Relaxed structures: Fm-3m HoAs(100) on Fm-3m CoSi2(110)

6 cells of HoAs(100) on 5 of CoSi2(110), with [01-3] along [1-11]; the film is strained by +3.0% and −2.9% in the plane and +0.3% along its normal. The learned potential PET-MAD placed the film on the substrate, for up to three pairs of terminations. DFT then relaxed up to 6 Å on each side of the interface, with the rest of the substrate held and the rest of the film rigid, and the same atoms of each slab alone.

The interface (24 As, 35 Co, 24 Ho and 70 Si atoms), relaxed in r2SCAN+rVV10:
153
Lattice="-7.5065 5.3079 0 -3.7533 -10.6159 0 0 0 35.84" pbc="T T F"
Co -7.511 -5.305 6.74
Co -3.758 -5.305 6.74
Co -7.511 0.003 6.74
Co -3.758 0.003 6.74
Co -0.004 0.003 6.74
Si -9.386 -6.584 6.804
Si -5.633 -6.584 6.804
Si -9.386 -4.029 6.809
Si -5.633 -4.029 6.809
Si -1.879 -4.029 6.809
Si -9.386 -1.276 6.804
Si -5.633 -1.276 6.804
Si -1.88 -1.276 6.804
Si -5.633 1.279 6.809
Si -1.879 1.279 6.809
Si -3.753 -9.294 8.583
Co -5.631 -7.959 8.61
Si -7.507 -6.623 8.583
Si -3.753 -6.623 8.583
Si -7.506 -3.986 8.583
Si -3.753 -3.986 8.583
Co -9.384 -2.651 8.61
Co -5.631 -2.651 8.61
Co -1.877 -2.651 8.61
Si -7.507 -1.315 8.583
Si -3.753 -1.315 8.583
Si -7.506 1.322 8.583
Si -3.753 1.322 8.583
Co -5.631 2.656 8.61
Si -7.507 3.993 8.583
Si -9.383 -6.629 10.485
Si -5.63 -6.629 10.485
Co -7.508 -5.307 10.451
Co -3.755 -5.307 10.451
Si -9.384 -3.981 10.484
Si -5.63 -3.981 10.484
Si -1.877 -3.981 10.484
Si -9.383 -1.321 10.485
Si -5.63 -1.321 10.485
Si -1.877 -1.321 10.485
Co -7.508 0.001 10.451
Co -3.755 0.001 10.451
Co -0.002 0.001 10.451
Si -5.63 1.327 10.484
Si -1.877 1.327 10.484
Si -3.753 -9.289 12.334
Co -5.63 -7.962 12.334
Si -7.507 -6.635 12.334
Si -3.753 -6.635 12.334
Si -7.507 -3.981 12.334
Si -3.753 -3.981 12.334
Co -9.383 -2.654 12.334
Co -5.63 -2.654 12.334
Co -1.877 -2.654 12.334
Si -7.507 -1.327 12.334
Si -3.753 -1.327 12.334
Si -7.507 1.327 12.334
Si -3.753 1.327 12.334
Co -5.63 2.654 12.334
Si -7.507 3.981 12.334
Co -3.75 -10.596 14.243
Si -5.628 -9.267 14.238
Si -5.63 -6.658 14.239
Co -7.509 -5.328 14.243
Co -3.748 -5.332 14.235
Si -9.378 -3.972 14.232
Si -5.623 -4.014 14.168
Si -1.887 -3.993 14.186
Si -9.383 -1.352 14.228
Si -5.618 -1.316 14.187
Si -1.881 -1.294 14.167
Co -7.506 -0.001 14.175
Co -3.757 0.023 14.235
Si -5.628 1.351 14.228
Si -5.634 3.971 14.233
Co -5.616 -2.693 16.005
Co -1.887 -2.617 16.004
Si -7.484 -1.367 15.983
Si -7.526 1.364 15.984
Si -3.73 -6.605 16.132
Si -7.507 -4.044 16.12
Si -3.708 -4.012 16.118
Si -3.796 -1.298 16.117
Si -3.774 1.295 16.132
Si -7.504 4.042 16.12
Si -3.758 -9.313 16.151
Co -5.629 -7.963 16.174
Si -7.499 -6.613 16.151
Co -9.37 -2.68 16.171
Co -5.64 2.678 16.17
Co -7.505 -0.002 17.75
Si -5.628 -4.016 17.761
Si -1.875 -1.296 17.761
Si -1.785 -3.927 17.912
Si -5.718 -1.383 17.913
Si -9.333 -1.274 17.936
Si -5.676 1.271 17.937
Si -5.69 3.993 17.949
Si -5.545 -6.605 17.973
Si -9.32 -3.995 17.95
Si -1.957 1.294 17.971
Co -3.774 -10.55 18.126
Co -7.481 -5.377 18.126
Co -3.699 -5.286 18.111
Co -3.804 -0.026 18.11
As -4.603 -9.771 20.33
As -6.652 -6.165 20.328
As -2.922 -4.412 20.319
As -8.572 -2.616 20.331
As -4.579 -0.909 20.316
Ho -7.504 -0.006 20.323
As -6.434 2.605 20.331
Ho -3.784 -7.083 20.442
Ho -3.716 1.762 20.444
Ho -9.381 -5.313 20.51
Ho -5.667 -3.522 20.481
Ho -1.832 -1.799 20.48
Ho -2.814 -4.439 23.23
Ho -8.466 -2.654 23.243
Ho -4.686 -0.882 23.23
As -7.503 -0.007 23.222
Ho -6.54 2.641 23.243
Ho -4.681 -9.747 23.254
As -3.779 -7.078 23.268
Ho -6.572 -6.19 23.254
As -9.379 -5.315 23.316
As -5.648 -3.527 23.277
As -1.851 -1.794 23.277
As -3.72 1.757 23.268
As -4.689 -9.738 26.103
Ho -3.749 -7.085 26.132
As -6.565 -6.199 26.103
Ho -9.379 -5.315 26.132
As -2.812 -4.43 26.103
Ho -5.626 -3.546 26.132
As -8.442 -2.66 26.103
Ho -1.872 -1.777 26.132
As -4.689 -0.891 26.103
Ho -7.502 -0.007 26.132
Ho -3.749 1.762 26.132
As -6.565 2.647 26.103
Ho -4.69 -9.736 28.932
Ho -6.567 -6.197 28.932
Ho -2.813 -4.428 28.932
Ho -8.443 -2.658 28.932
Ho -4.69 -0.889 28.932
Ho -6.567 2.65 28.932
As -3.749 -7.083 29.08
As -9.379 -5.313 29.08
As -5.626 -3.544 29.08
As -1.872 -1.775 29.08
As -7.502 -0.005 29.08
As -3.749 1.764 29.08

The strained slab of Fm-3m HoAs(100) alone (24 As and 24 Ho atoms), relaxed in r2SCAN+rVV10:
48
Lattice="-7.5065 5.3079 0 -3.7533 -10.6159 0 0 0 22.4" pbc="T T F"
As -4.685 -9.739 6.831
As -6.561 -6.201 6.831
As -2.808 -4.431 6.831
As -8.438 -2.662 6.831
As -4.685 -0.893 6.831
As -6.562 2.646 6.831
Ho -3.747 -7.085 7
Ho -9.377 -5.316 7
Ho -5.624 -3.546 7
Ho -1.871 -1.777 7
Ho -7.501 -0.008 7
Ho -3.747 1.762 7
Ho -4.685 -9.74 9.754
As -3.747 -7.086 9.796
Ho -6.562 -6.201 9.754
As -9.377 -5.317 9.796
Ho -2.809 -4.432 9.754
As -5.624 -3.547 9.796
Ho -8.439 -2.663 9.754
As -1.87 -1.778 9.796
Ho -4.685 -0.893 9.754
As -7.5 -0.009 9.796
As -3.747 1.761 9.796
Ho -6.562 2.645 9.754
As -4.686 -9.742 12.638
As -6.562 -6.203 12.638
As -2.809 -4.434 12.638
As -8.439 -2.664 12.638
As -4.686 -0.895 12.638
As -6.562 2.644 12.638
Ho -3.746 -7.088 12.668
Ho -9.376 -5.319 12.668
Ho -5.623 -3.55 12.668
Ho -1.87 -1.78 12.668
Ho -7.5 -0.011 12.668
Ho -3.746 1.758 12.668
Ho -4.687 -9.739 15.468
Ho -6.564 -6.201 15.468
Ho -2.811 -4.431 15.468
Ho -8.44 -2.662 15.468
Ho -4.687 -0.893 15.468
Ho -6.564 2.646 15.468
As -3.746 -7.086 15.616
As -9.376 -5.317 15.616
As -5.623 -3.548 15.616
As -1.87 -1.778 15.616
As -7.5 -0.009 15.616
As -3.746 1.76 15.616
